Relaxed structures from a DFT study of an adlayer of OH on Mo(110)

They can include metastable forms and reference structures, such as a clean host or a free molecule. Learned potentials proposed many of the starting structures, and made any amorphous part.

A slab (H9Mo64O9), relaxed in rev-vdW-DF2 with the first 32 atoms held:
82
Lattice="10.9074 0 0 -3.6358 10.2836 0 0 0 22.5" pbc="T T F"
Mo 0 0 6
Mo 2.727 0 6
Mo 5.454 0 6
Mo 8.181 0 6
Mo -0.909 2.571 6
Mo 1.818 2.571 6
Mo 4.545 2.571 6
Mo 7.272 2.571 6
Mo -1.818 5.142 6
Mo 0.909 5.142 6
Mo 3.636 5.142 6
Mo 6.363 5.142 6
Mo -2.727 7.713 6
Mo 0 7.713 6
Mo 2.727 7.713 6
Mo 5.454 7.713 6
Mo 0.909 1.285 8.226
Mo 3.636 1.285 8.226
Mo 6.363 1.285 8.226
Mo 9.089 1.285 8.226
Mo 0 3.856 8.226
Mo 2.727 3.856 8.226
Mo 5.454 3.856 8.226
Mo 8.181 3.856 8.226
Mo -0.909 6.427 8.226
Mo 1.818 6.427 8.226
Mo 4.545 6.427 8.226
Mo 7.272 6.427 8.226
Mo -1.818 8.998 8.226
Mo 0.909 8.998 8.226
Mo 3.636 8.998 8.226
Mo 6.363 8.998 8.226
Mo 4.531 2.578 10.422
Mo 0.909 5.143 10.438
Mo 9.08 5.123 10.426
Mo -2.714 7.704 10.44
Mo 0.001 7.73 10.449
Mo 5.441 0.031 10.47
Mo 8.154 0.016 10.474
Mo 1.811 2.563 10.459
Mo 7.248 2.586 10.506
Mo 9.966 2.556 10.466
Mo 6.382 5.135 10.522
Mo 3.651 5.161 10.453
Mo 2.73 7.747 10.461
Mo 5.487 7.689 10.479
Mo 7.28 10.245 10.452
Mo -0.911 10.28 10.458
Mo 0.865 1.245 12.617
Mo 9.183 1.2 12.627
Mo 3.593 1.361 12.625
Mo -0.063 3.843 12.608
Mo 5.329 3.841 12.633
Mo 2.656 3.876 12.586
Mo -0.846 6.396 12.572
Mo 1.851 6.457 12.601
Mo 3.741 8.932 12.633
Mo 6.255 9.049 12.634
Mo 6.215 1.405 12.686
Mo 7.468 6.399 12.699
Mo 4.427 6.459 12.682
Mo -1.769 8.935 12.671
Mo 0.852 9.091 12.664
Mo 8.267 3.899 12.767
O 7.863 2.117 14.04
O 2.448 9.86 14.038
O 7.541 8.169 14.058
O 2.249 1.292 14.314
O 1.341 3.847 14.287
O 5.054 5.181 14.262
O 0.475 6.419 14.307
O -0.451 9.005 14.405
O 7.679 5.117 14.48
H 1.191 4.705 14.749
H 5.922 5.276 14.726
H 2.06 2.144 14.774
H 0.299 7.275 14.763
H -0.646 9.875 14.827
H 7.929 2.117 15.011
H 8.467 5.323 15.016
H 7.49 8.249 15.028
H 2.442 9.744 15.005

A slab (H9Mo64O9), relaxed in rev-vdW-DF2 with the first 32 atoms held:
82
Lattice="10.9074 0 0 -3.6358 10.2836 0 0 0 22.5" pbc="T T F"
Mo 0 0 6
Mo 2.727 0 6
Mo 5.454 0 6
Mo 8.181 0 6
Mo -0.909 2.571 6
Mo 1.818 2.571 6
Mo 4.545 2.571 6
Mo 7.272 2.571 6
Mo -1.818 5.142 6
Mo 0.909 5.142 6
Mo 3.636 5.142 6
Mo 6.363 5.142 6
Mo -2.727 7.713 6
Mo 0 7.713 6
Mo 2.727 7.713 6
Mo 5.454 7.713 6
Mo 0.909 1.285 8.226
Mo 3.636 1.285 8.226
Mo 6.363 1.285 8.226
Mo 9.089 1.285 8.226
Mo 0 3.856 8.226
Mo 2.727 3.856 8.226
Mo 5.454 3.856 8.226
Mo 8.181 3.856 8.226
Mo -0.909 6.427 8.226
Mo 1.818 6.427 8.226
Mo 4.545 6.427 8.226
Mo 7.272 6.427 8.226
Mo -1.818 8.998 8.226
Mo 0.909 8.998 8.226
Mo 3.636 8.998 8.226
Mo 6.363 8.998 8.226
Mo 4.536 2.579 10.416
Mo 0.909 5.141 10.441
Mo 9.076 5.127 10.43
Mo -2.725 7.708 10.442
Mo 0.002 7.719 10.435
Mo 7.263 10.251 10.438
Mo 2.719 -0.001 10.463
Mo 5.439 0.03 10.476
Mo 8.169 0.011 10.479
Mo 1.811 2.566 10.456
Mo 7.251 2.585 10.51
Mo 9.966 2.554 10.469
Mo 6.384 5.136 10.537
Mo 3.65 5.161 10.454
Mo 2.724 7.749 10.452
Mo 5.493 7.689 10.49
Mo 0.87 1.237 12.633
Mo 9.194 1.177 12.633
Mo 3.593 1.389 12.626
Mo -0.072 3.847 12.6
Mo 5.325 3.838 12.641
Mo 2.66 3.865 12.587
Mo -0.903 6.421 12.577
Mo 1.835 6.468 12.591
Mo 3.741 8.938 12.621
Mo -1.749 9.015 12.559
Mo 6.212 1.401 12.691
Mo 4.394 6.459 12.662
Mo 6.258 9.002 12.695
Mo 0.884 9.091 12.66
Mo 8.281 3.876 12.771
Mo 7.499 6.416 12.772
O 7.866 2.098 14.037
O 2.456 9.857 14.046
O 5.081 5.213 14.229
O 2.249 1.305 14.325
O 1.337 3.863 14.278
O 0.451 6.437 14.288
O 6.942 7.842 14.31
O -0.512 9.03 14.357
O 7.706 5.037 14.486
H 1.185 4.721 14.739
H 5.925 5.339 14.726
H 2.058 2.153 14.79
H 0.275 7.288 14.752
H -0.696 9.903 14.782
H 7.665 8.172 14.876
H 7.919 2.124 15.009
H 8.474 5.243 15.047
H 2.466 9.733 15.012

A slab (H9Mo64O9), relaxed in rev-vdW-DF2 with the first 32 atoms held:
82
Lattice="10.9074 0 0 -3.6358 10.2836 0 0 0 22.5" pbc="T T F"
Mo 0 0 6
Mo 2.727 0 6
Mo 5.454 0 6
Mo 8.181 0 6
Mo -0.909 2.571 6
Mo 1.818 2.571 6
Mo 4.545 2.571 6
Mo 7.272 2.571 6
Mo -1.818 5.142 6
Mo 0.909 5.142 6
Mo 3.636 5.142 6
Mo 6.363 5.142 6
Mo -2.727 7.713 6
Mo 0 7.713 6
Mo 2.727 7.713 6
Mo 5.454 7.713 6
Mo 0.909 1.285 8.226
Mo 3.636 1.285 8.226
Mo 6.363 1.285 8.226
Mo 9.089 1.285 8.226
Mo 0 3.856 8.226
Mo 2.727 3.856 8.226
Mo 5.454 3.856 8.226
Mo 8.181 3.856 8.226
Mo -0.909 6.427 8.226
Mo 1.818 6.427 8.226
Mo 4.545 6.427 8.226
Mo 7.272 6.427 8.226
Mo -1.818 8.998 8.226
Mo 0.909 8.998 8.226
Mo 3.636 8.998 8.226
Mo 6.363 8.998 8.226
Mo 4.564 2.539 10.429
Mo 7.268 2.567 10.434
Mo 9.974 2.6 10.43
Mo 9.082 5.138 10.446
Mo -2.716 7.726 10.433
Mo 2.727 7.701 10.419
Mo 0.014 0.019 10.455
Mo 8.183 0.013 10.466
Mo 1.819 2.568 10.454
Mo 0.886 5.144 10.496
Mo 3.622 5.118 10.453
Mo 6.359 5.13 10.458
Mo -0.004 7.708 10.51
Mo 5.451 7.718 10.452
Mo -0.891 10.268 10.522
Mo 1.821 10.256 10.491
Mo 6.355 1.233 12.646
Mo 9.072 1.331 12.602
Mo 0.803 1.387 12.6
Mo 2.843 3.77 12.611
Mo 5.477 3.815 12.608
Mo 8.201 3.947 12.65
Mo 1.897 6.403 12.642
Mo 4.526 6.388 12.63
Mo 7.216 6.521 12.604
Mo 3.684 8.89 12.64
Mo 6.412 9.043 12.62
Mo 3.586 1.344 12.702
Mo 0.079 3.817 12.7
Mo -1.113 6.494 12.694
Mo 1.114 8.843 12.723
Mo -1.867 9.021 12.706
O 4.903 0.383 14.079
O 2.06 0.474 14.052
O -1.232 4.746 14.098
O 1.589 4.75 14.065
O -0.526 8.095 14.115
O 7.754 1.272 14.331
O 6.804 3.874 14.326
O 5.895 6.432 14.32
O 5.053 9.003 14.32
H 7.576 2.135 14.771
H 6.592 4.738 14.756
H 5.713 7.291 14.771
H 4.868 9.866 14.761
H 5.019 0.522 15.037
H 1.902 0.58 15.006
H 1.787 4.667 15.014
H -1.252 4.614 15.064
H -0.638 8.118 15.083

A slab (H12Mo64O12), relaxed in rev-vdW-DF2 with the first 32 atoms held:
88
Lattice="10.9074 0 0 -3.6358 10.2836 0 0 0 22.5" pbc="T T F"
Mo 0 0 6
Mo 2.727 0 6
Mo 5.454 0 6
Mo 8.181 0 6
Mo -0.909 2.571 6
Mo 1.818 2.571 6
Mo 4.545 2.571 6
Mo 7.272 2.571 6
Mo -1.818 5.142 6
Mo 0.909 5.142 6
Mo 3.636 5.142 6
Mo 6.363 5.142 6
Mo -2.727 7.713 6
Mo 0 7.713 6
Mo 2.727 7.713 6
Mo 5.454 7.713 6
Mo 0.909 1.285 8.226
Mo 3.636 1.285 8.226
Mo 6.363 1.285 8.226
Mo 9.089 1.285 8.226
Mo 0 3.856 8.226
Mo 2.727 3.856 8.226
Mo 5.454 3.856 8.226
Mo 8.181 3.856 8.226
Mo -0.909 6.427 8.226
Mo 1.818 6.427 8.226
Mo 4.545 6.427 8.226
Mo 7.272 6.427 8.226
Mo -1.818 8.998 8.226
Mo 0.909 8.998 8.226
Mo 3.636 8.998 8.226
Mo 6.363 8.998 8.226
Mo -0.909 2.569 10.416
Mo 1.805 2.568 10.418
Mo 6.362 5.14 10.416
Mo 9.077 5.139 10.418
Mo 2.727 7.711 10.416
Mo 5.441 7.71 10.418
Mo -0.909 10.282 10.416
Mo 1.805 10.281 10.418
Mo 8.192 0.009 10.504
Mo 4.557 2.58 10.504
Mo 7.251 2.555 10.502
Mo 3.615 5.127 10.502
Mo 0.921 5.151 10.504
Mo -2.715 7.722 10.504
Mo -0.021 7.697 10.502
Mo 7.251 10.268 10.502
Mo 0.95 1.237 12.558
Mo 3.58 1.349 12.562
Mo 8.221 3.808 12.559
Mo -0.056 3.92 12.562
Mo 4.585 6.379 12.559
Mo 7.216 6.49 12.563
Mo 0.95 8.95 12.559
Mo 3.58 9.062 12.563
Mo 6.344 1.15 12.786
Mo 9.102 1.45 12.779
Mo 2.708 3.72 12.786
Mo 5.466 4.021 12.778
Mo -0.928 6.292 12.786
Mo 1.829 6.591 12.778
Mo 6.344 8.863 12.786
Mo -1.806 9.162 12.778
O -0.245 1.333 14.313
O 4.789 1.296 14.291
O 1.153 3.867 14.291
O 7.025 3.903 14.313
O 8.424 6.438 14.291
O 3.389 6.474 14.313
O -0.246 9.046 14.313
O 4.789 9.009 14.291
O 7.723 1.305 14.418
O 4.087 3.876 14.418
O 0.451 6.447 14.418
O -3.185 9.018 14.418
H -0.083 2.159 14.817
H 4.673 2.154 14.771
H 1.037 4.725 14.77
H 7.187 4.729 14.817
H 3.55 7.301 14.817
H 8.309 7.296 14.771
H -0.085 9.872 14.817
H 4.672 9.867 14.771
H 7.539 2.159 14.877
H 3.903 4.73 14.876
H 0.267 7.301 14.876
H -3.368 9.872 14.877

A slab (H12Mo64O12), relaxed in rev-vdW-DF2 with the first 32 atoms held:
88
Lattice="10.9074 0 0 -3.6358 10.2836 0 0 0 22.5" pbc="T T F"
Mo 0 0 6
Mo 2.727 0 6
Mo 5.454 0 6
Mo 8.181 0 6
Mo -0.909 2.571 6
Mo 1.818 2.571 6
Mo 4.545 2.571 6
Mo 7.272 2.571 6
Mo -1.818 5.142 6
Mo 0.909 5.142 6
Mo 3.636 5.142 6
Mo 6.363 5.142 6
Mo -2.727 7.713 6
Mo 0 7.713 6
Mo 2.727 7.713 6
Mo 5.454 7.713 6
Mo 0.909 1.285 8.226
Mo 3.636 1.285 8.226
Mo 6.363 1.285 8.226
Mo 9.089 1.285 8.226
Mo 0 3.856 8.226
Mo 2.727 3.856 8.226
Mo 5.454 3.856 8.226
Mo 8.181 3.856 8.226
Mo -0.909 6.427 8.226
Mo 1.818 6.427 8.226
Mo 4.545 6.427 8.226
Mo 7.272 6.427 8.226
Mo -1.818 8.998 8.226
Mo 0.909 8.998 8.226
Mo 3.636 8.998 8.226
Mo 6.363 8.998 8.226
Mo 2.7 0.01 10.442
Mo 5.449 0.001 10.435
Mo 1.838 2.553 10.444
Mo 7.245 2.581 10.442
Mo 9.993 2.572 10.435
Mo 3.631 5.143 10.435
Mo 6.383 5.124 10.444
Mo 0.882 5.152 10.442
Mo 0.02 7.695 10.444
Mo 5.427 7.723 10.442
Mo 8.175 7.714 10.435
Mo 4.565 10.266 10.444
Mo 10.896 0 10.507
Mo 4.534 2.571 10.507
Mo 9.078 5.142 10.507
Mo 2.716 7.713 10.507
Mo 6.385 1.245 12.557
Mo 9.067 1.352 12.57
Mo 0.023 3.816 12.557
Mo 2.704 3.923 12.57
Mo 4.567 6.387 12.557
Mo 7.249 6.494 12.57
Mo -1.795 8.958 12.557
Mo 0.886 9.065 12.57
Mo 3.654 1.125 12.761
Mo 0.864 1.465 12.76
Mo 8.199 3.696 12.761
Mo 5.408 4.035 12.759
Mo 1.836 6.267 12.761
Mo -0.954 6.606 12.76
Mo 6.381 8.838 12.761
Mo 3.59 9.177 12.759
O 2.279 1.314 14.347
O 10.263 1.265 14.347
O 5.16 1.374 14.285
O 3.9 3.836 14.347
O -1.203 3.946 14.284
O 6.823 3.884 14.346
O 8.445 6.407 14.347
O 0.461 6.456 14.347
O 3.342 6.516 14.285
O 2.082 8.978 14.347
O 5.005 9.026 14.346
O -3.021 9.088 14.284
H 10.116 2.126 14.806
H 5.053 2.193 14.817
H 3.753 4.697 14.806
H -1.312 4.764 14.817
H 3.235 7.335 14.817
H 8.298 7.268 14.806
H 1.935 9.839 14.806
H -3.129 9.906 14.817
H 2.404 2.129 14.875
H 6.948 4.699 14.875
H 0.586 7.271 14.875
H 5.13 9.841 14.875

A slab (H12Mo64O12), relaxed in rev-vdW-DF2 with the first 32 atoms held:
88
Lattice="10.9074 0 0 -3.6358 10.2836 0 0 0 22.5" pbc="T T F"
Mo 0 0 6
Mo 2.727 0 6
Mo 5.454 0 6
Mo 8.181 0 6
Mo -0.909 2.571 6
Mo 1.818 2.571 6
Mo 4.545 2.571 6
Mo 7.272 2.571 6
Mo -1.818 5.142 6
Mo 0.909 5.142 6
Mo 3.636 5.142 6
Mo 6.363 5.142 6
Mo -2.727 7.713 6
Mo 0 7.713 6
Mo 2.727 7.713 6
Mo 5.454 7.713 6
Mo 0.909 1.285 8.226
Mo 3.636 1.285 8.226
Mo 6.363 1.285 8.226
Mo 9.089 1.285 8.226
Mo 0 3.856 8.226
Mo 2.727 3.856 8.226
Mo 5.454 3.856 8.226
Mo 8.181 3.856 8.226
Mo -0.909 6.427 8.226
Mo 1.818 6.427 8.226
Mo 4.545 6.427 8.226
Mo 7.272 6.427 8.226
Mo -1.818 8.998 8.226
Mo 0.909 8.998 8.226
Mo 3.636 8.998 8.226
Mo 6.363 8.998 8.226
Mo 1.809 2.582 10.441
Mo 9.966 2.581 10.439
Mo 3.621 5.137 10.404
Mo 6.34 5.129 10.434
Mo 0.005 7.723 10.437
Mo 2.736 7.707 10.409
Mo -3.613 10.266 10.437
Mo 4.544 10.272 10.442
Mo 2.728 0.005 10.494
Mo 5.448 0.006 10.459
Mo 4.545 2.554 10.46
Mo 7.25 2.563 10.495
Mo -1.81 5.14 10.5
Mo 0.883 5.155 10.49
Mo 5.465 7.695 10.496
Mo 8.163 7.706 10.492
Mo 0.953 8.988 12.538
Mo 9.118 1.227 12.559
Mo 0.887 1.367 12.564
Mo 2.709 3.883 12.606
Mo 5.396 3.895 12.551
Mo 4.508 6.386 12.614
Mo 1.841 6.487 12.594
Mo 3.656 8.99 12.621
Mo 8.07 3.917 12.69
Mo 7.296 6.382 12.683
Mo -0.921 6.496 12.688
Mo -1.744 8.945 12.682
Mo 6.365 1.115 12.761
Mo 3.604 1.469 12.758
Mo -0.016 3.71 12.773
Mo 6.365 9.189 12.778
O 2.077 1.279 14.338
O 7.886 1.356 14.282
O 6.562 3.815 14.334
O 1.465 3.902 14.333
O 9.458 3.888 14.299
O 0.575 6.423 14.298
O 5.801 6.531 14.258
O -3.094 9.039 14.348
O -0.23 9.079 14.278
O 5.001 1.296 14.365
O -2.274 6.433 14.371
O 4.888 9.016 14.367
H 5.614 7.374 14.743
H 1.919 2.138 14.801
H 7.787 2.178 14.81
H -1.544 4.736 14.798
H 1.286 4.748 14.807
H 6.43 4.671 14.801
H -2.446 7.283 14.838
H 0.443 7.263 14.794
H -0.289 9.907 14.802
H 4.705 9.868 14.831
H 5.149 2.12 14.875
H -2.964 9.854 14.874

A slab (H12Mo64O12), relaxed in rev-vdW-DF2 with the first 32 atoms held:
88
Lattice="10.9074 0 0 -3.6358 10.2836 0 0 0 22.5" pbc="T T F"
Mo 0 0 6
Mo 2.727 0 6
Mo 5.454 0 6
Mo 8.181 0 6
Mo -0.909 2.571 6
Mo 1.818 2.571 6
Mo 4.545 2.571 6
Mo 7.272 2.571 6
Mo -1.818 5.142 6
Mo 0.909 5.142 6
Mo 3.636 5.142 6
Mo 6.363 5.142 6
Mo -2.727 7.713 6
Mo 0 7.713 6
Mo 2.727 7.713 6
Mo 5.454 7.713 6
Mo 0.909 1.285 8.226
Mo 3.636 1.285 8.226
Mo 6.363 1.285 8.226
Mo 9.089 1.285 8.226
Mo 0 3.856 8.226
Mo 2.727 3.856 8.226
Mo 5.454 3.856 8.226
Mo 8.181 3.856 8.226
Mo -0.909 6.427 8.226
Mo 1.818 6.427 8.226
Mo 4.545 6.427 8.226
Mo 7.272 6.427 8.226
Mo -1.818 8.998 8.226
Mo 0.909 8.998 8.226
Mo 3.636 8.998 8.226
Mo 6.363 8.998 8.226
Mo 4.563 2.547 10.444
Mo -0.893 2.552 10.444
Mo 1.796 2.585 10.447
Mo 7.25 2.585 10.443
Mo 3.64 5.138 10.436
Mo 9.09 5.137 10.437
Mo 0.016 7.691 10.437
Mo 2.705 7.724 10.447
Mo 5.47 7.693 10.441
Mo 8.156 7.728 10.442
Mo -0.907 10.28 10.435
Mo 4.546 10.28 10.433
Mo 0.914 5.131 10.507
Mo 6.366 5.135 10.508
Mo -3.634 10.278 10.507
Mo 1.821 10.274 10.503
Mo 3.595 1.285 12.562
Mo 9.041 1.298 12.556
Mo 2.804 3.853 12.571
Mo 8.244 3.86 12.587
Mo -0.946 6.436 12.55
Mo 4.504 6.437 12.566
Mo -1.752 9.002 12.565
Mo 3.701 9.002 12.566
Mo 5.306 3.832 12.75
Mo 7.454 6.462 12.749
Mo 1.098 1.303 12.762
Mo 6.538 1.312 12.752
Mo -0.164 3.819 12.764
Mo 2 6.436 12.757
Mo 0.742 8.949 12.754
Mo 6.197 8.969 12.76
O 4.138 0.154 14.303
O 9.557 0.192 14.284
O 0.474 2.584 14.347
O 6.004 2.61 14.331
O 2.322 4.952 14.347
O 7.776 5.018 14.315
O -0.415 5.332 14.277
O 5.016 5.304 14.298
O 1.379 7.712 14.345
O 6.844 7.743 14.338
O -2.232 10.09 14.349
O 3.181 10.099 14.347
H 5.009 0.161 14.768
H 10.359 0.37 14.821
H 3.188 5.107 14.797
H 8.619 5.145 14.81
H 5.849 5.416 14.81
H 0.391 5.503 14.812
H -1.374 10.226 14.815
H 4.029 10.272 14.821
H 5.283 2.352 14.938
H 1.198 2.981 14.876
H 2.117 8.088 14.869
H 7.568 8.141 14.867

A slab (H16Mo64O16), relaxed in rev-vdW-DF2 with the first 32 atoms held:
96
Lattice="10.9074 0 0 -3.6358 10.2836 0 0 0 22.5" pbc="T T F"
Mo 0 0 6
Mo 2.727 0 6
Mo 5.454 0 6
Mo 8.181 0 6
Mo -0.909 2.571 6
Mo 1.818 2.571 6
Mo 4.545 2.571 6
Mo 7.272 2.571 6
Mo -1.818 5.142 6
Mo 0.909 5.142 6
Mo 3.636 5.142 6
Mo 6.363 5.142 6
Mo -2.727 7.713 6
Mo 0 7.713 6
Mo 2.727 7.713 6
Mo 5.454 7.713 6
Mo 0.909 1.285 8.226
Mo 3.636 1.285 8.226
Mo 6.363 1.285 8.226
Mo 9.089 1.285 8.226
Mo 0 3.856 8.226
Mo 2.727 3.856 8.226
Mo 5.454 3.856 8.226
Mo 8.181 3.856 8.226
Mo -0.909 6.427 8.226
Mo 1.818 6.427 8.226
Mo 4.545 6.427 8.226
Mo 7.272 6.427 8.226
Mo -1.818 8.998 8.226
Mo 0.909 8.998 8.226
Mo 3.636 8.998 8.226
Mo 6.363 8.998 8.226
Mo 1.812 2.568 10.401
Mo 4.54 2.569 10.401
Mo 7.266 2.568 10.401
Mo 9.993 2.568 10.4
Mo -0.006 7.71 10.4
Mo 2.721 7.71 10.401
Mo 5.448 7.71 10.4
Mo 8.175 7.71 10.401
Mo 2.724 -0.001 10.512
Mo 10.905 -0.001 10.512
Mo 0.907 5.141 10.512
Mo 3.633 5.141 10.513
Mo 6.36 5.141 10.512
Mo 9.087 5.141 10.512
Mo 1.815 10.283 10.512
Mo 4.542 10.282 10.512
Mo 0.812 1.385 12.674
Mo 3.539 1.385 12.675
Mo 6.266 1.385 12.675
Mo 8.993 1.385 12.675
Mo 0.086 3.781 12.673
Mo 2.813 3.781 12.673
Mo 5.54 3.78 12.673
Mo 8.268 3.781 12.673
Mo -1.006 6.527 12.674
Mo 1.721 6.527 12.675
Mo 4.448 6.526 12.675
Mo 7.174 6.527 12.674
Mo -1.732 8.923 12.673
Mo 0.995 8.923 12.672
Mo 3.723 8.923 12.673
Mo 6.449 8.923 12.674
O 2.163 1.249 14.324
O 4.89 1.247 14.324
O 10.344 1.249 14.324
O 7.618 1.25 14.324
O -1.264 3.903 14.302
O 1.463 3.902 14.301
O 4.189 3.902 14.301
O 6.917 3.902 14.301
O 0.345 6.392 14.323
O 3.072 6.388 14.323
O 5.799 6.391 14.324
O 8.526 6.39 14.323
O -3.083 9.045 14.302
O -0.356 9.043 14.301
O 2.371 9.044 14.3
O 5.098 9.044 14.302
H -0.682 2.091 14.824
H 2.046 2.091 14.823
H 4.771 2.087 14.825
H 7.5 2.093 14.822
H -1.4 4.753 14.779
H 1.326 4.751 14.78
H 4.055 4.753 14.779
H 6.782 4.751 14.781
H -2.5 7.232 14.824
H 0.226 7.234 14.822
H 2.953 7.229 14.825
H 5.681 7.233 14.823
H -3.219 9.895 14.78
H -0.493 9.893 14.78
H 2.233 9.894 14.779
H 4.962 9.894 14.781

A slab (H16Mo64O16), relaxed in rev-vdW-DF2 with the first 32 atoms held:
96
Lattice="10.9074 0 0 -3.6358 10.2836 0 0 0 22.5" pbc="T T F"
Mo 0 0 6
Mo 2.727 0 6
Mo 5.454 0 6
Mo 8.181 0 6
Mo -0.909 2.571 6
Mo 1.818 2.571 6
Mo 4.545 2.571 6
Mo 7.272 2.571 6
Mo -1.818 5.142 6
Mo 0.909 5.142 6
Mo 3.636 5.142 6
Mo 6.363 5.142 6
Mo -2.727 7.713 6
Mo 0 7.713 6
Mo 2.727 7.713 6
Mo 5.454 7.713 6
Mo 0.909 1.285 8.226
Mo 3.636 1.285 8.226
Mo 6.363 1.285 8.226
Mo 9.089 1.285 8.226
Mo 0 3.856 8.226
Mo 2.727 3.856 8.226
Mo 5.454 3.856 8.226
Mo 8.181 3.856 8.226
Mo -0.909 6.427 8.226
Mo 1.818 6.427 8.226
Mo 4.545 6.427 8.226
Mo 7.272 6.427 8.226
Mo -1.818 8.998 8.226
Mo 0.909 8.998 8.226
Mo 3.636 8.998 8.226
Mo 6.363 8.998 8.226
Mo 1.82 2.574 10.433
Mo 7.273 2.565 10.395
Mo 0.899 5.123 10.42
Mo 6.345 5.138 10.397
Mo -0.006 7.706 10.4
Mo 5.455 7.703 10.408
Mo -0.904 10.281 10.406
Mo 4.552 10.271 10.387
Mo 5.46 0.001 10.52
Mo -0.893 2.566 10.49
Mo 4.555 2.568 10.494
Mo -1.816 5.138 10.513
Mo 3.632 5.143 10.507
Mo 2.726 7.71 10.522
Mo 8.178 7.711 10.514
Mo -3.62 10.273 10.51
Mo 9.049 1.287 12.616
Mo 2.658 3.913 12.643
Mo 8.078 3.966 12.591
Mo 1.707 6.46 12.648
Mo 1.117 1.232 12.709
Mo 6.57 1.245 12.692
Mo 3.62 1.377 12.698
Mo 5.54 3.812 12.655
Mo -0.787 6.357 12.695
Mo 4.677 6.356 12.688
Mo 7.173 6.476 12.677
Mo -1.687 8.93 12.676
Mo 3.783 8.967 12.687
Mo 0.805 9.058 12.666
Mo 6.268 9.066 12.687
Mo 0.074 3.783 12.777
O 9.269 2.902 13.903
O 4.149 0.105 14.319
O 9.578 0.164 14.327
O 6.24 2.562 14.289
O 3.339 2.772 14.335
O 7.742 5.216 14.302
O 2.321 5.268 14.28
O -1.365 7.598 14.331
O 4.085 7.593 14.328
O 1.393 7.815 14.278
O 6.826 7.819 14.311
O -2.238 10.156 14.332
O 0.739 2.495 14.368
O 5.01 4.997 14.373
O -0.366 5.102 14.394
O 3.178 10.183 14.354
H 2.253 7.944 14.743
H 2.225 0.018 14.847
H 5.029 0.104 14.769
H 10.437 0.31 14.786
H 1.627 2.681 14.765
H 4.006 3.342 14.777
H 5.878 5.131 14.824
H 0.488 5.294 14.847
H 8.586 5.406 14.773
H 3.152 5.492 14.756
H -0.535 7.755 14.838
H 4.917 7.756 14.83
H 7.671 7.973 14.791
H 7.641 0.071 14.86
H 9.473 2.94 14.858
H 5.603 2.255 14.962

A slab (H16Mo64O16), relaxed in rev-vdW-DF2 with the first 32 atoms held:
96
Lattice="10.9074 0 0 -3.6358 10.2836 0 0 0 22.5" pbc="T T F"
Mo 0 0 6
Mo 2.727 0 6
Mo 5.454 0 6
Mo 8.181 0 6
Mo -0.909 2.571 6
Mo 1.818 2.571 6
Mo 4.545 2.571 6
Mo 7.272 2.571 6
Mo -1.818 5.142 6
Mo 0.909 5.142 6
Mo 3.636 5.142 6
Mo 6.363 5.142 6
Mo -2.727 7.713 6
Mo 0 7.713 6
Mo 2.727 7.713 6
Mo 5.454 7.713 6
Mo 0.909 1.285 8.226
Mo 3.636 1.285 8.226
Mo 6.363 1.285 8.226
Mo 9.089 1.285 8.226
Mo 0 3.856 8.226
Mo 2.727 3.856 8.226
Mo 5.454 3.856 8.226
Mo 8.181 3.856 8.226
Mo -0.909 6.427 8.226
Mo 1.818 6.427 8.226
Mo 4.545 6.427 8.226
Mo 7.272 6.427 8.226
Mo -1.818 8.998 8.226
Mo 0.909 8.998 8.226
Mo 3.636 8.998 8.226
Mo 6.363 8.998 8.226
Mo 1.8 2.578 10.434
Mo 4.527 2.579 10.435
Mo 7.254 2.579 10.435
Mo 9.981 2.578 10.435
Mo -0.915 10.269 10.446
Mo 1.812 10.269 10.447
Mo 4.539 10.269 10.447
Mo 7.266 10.269 10.447
Mo -1.818 5.145 10.471
Mo 0.909 5.145 10.469
Mo 3.637 5.144 10.472
Mo 6.363 5.144 10.469
Mo -0.004 7.711 10.463
Mo 2.722 7.711 10.464
Mo 5.449 7.712 10.462
Mo 8.176 7.71 10.464
Mo 0.778 1.34 12.613
Mo 3.503 1.341 12.615
Mo 6.228 1.34 12.615
Mo 8.956 1.342 12.614
Mo -0.92 6.428 12.648
Mo 1.8 6.431 12.648
Mo 4.533 6.431 12.648
Mo 7.253 6.43 12.648
Mo -0.012 3.826 12.663
Mo 2.712 3.826 12.662
Mo 5.442 3.824 12.663
Mo 8.168 3.826 12.662
Mo -1.724 8.98 12.722
Mo 1.001 8.981 12.723
Mo 3.729 8.979 12.722
Mo 6.454 8.978 12.722
O -3.01 10.017 14.026
O -0.282 10.018 14.03
O 2.445 10.017 14.028
O 5.171 10.018 14.028
O -0.477 5.123 14.304
O 2.251 5.127 14.301
O 4.977 5.124 14.302
O 7.703 5.126 14.301
O 0.406 2.517 14.36
O 3.131 2.519 14.36
O 5.86 2.517 14.361
O 8.586 2.519 14.36
O -1.534 7.618 14.373
O 1.192 7.621 14.376
O 3.919 7.619 14.375
O 6.647 7.62 14.377
H 1.283 2.686 14.784
H 4.006 2.69 14.786
H 6.738 2.685 14.783
H 9.462 2.689 14.785
H 0.381 5.276 14.766
H 3.108 5.28 14.764
H 5.835 5.276 14.765
H 8.56 5.279 14.765
H -0.668 7.672 14.845
H 2.06 7.673 14.845
H 4.784 7.672 14.848
H 7.514 7.672 14.846
H -3.007 10.038 15.004
H -0.275 10.037 15.008
H 2.449 10.037 15.006
H 5.174 10.038 15.006
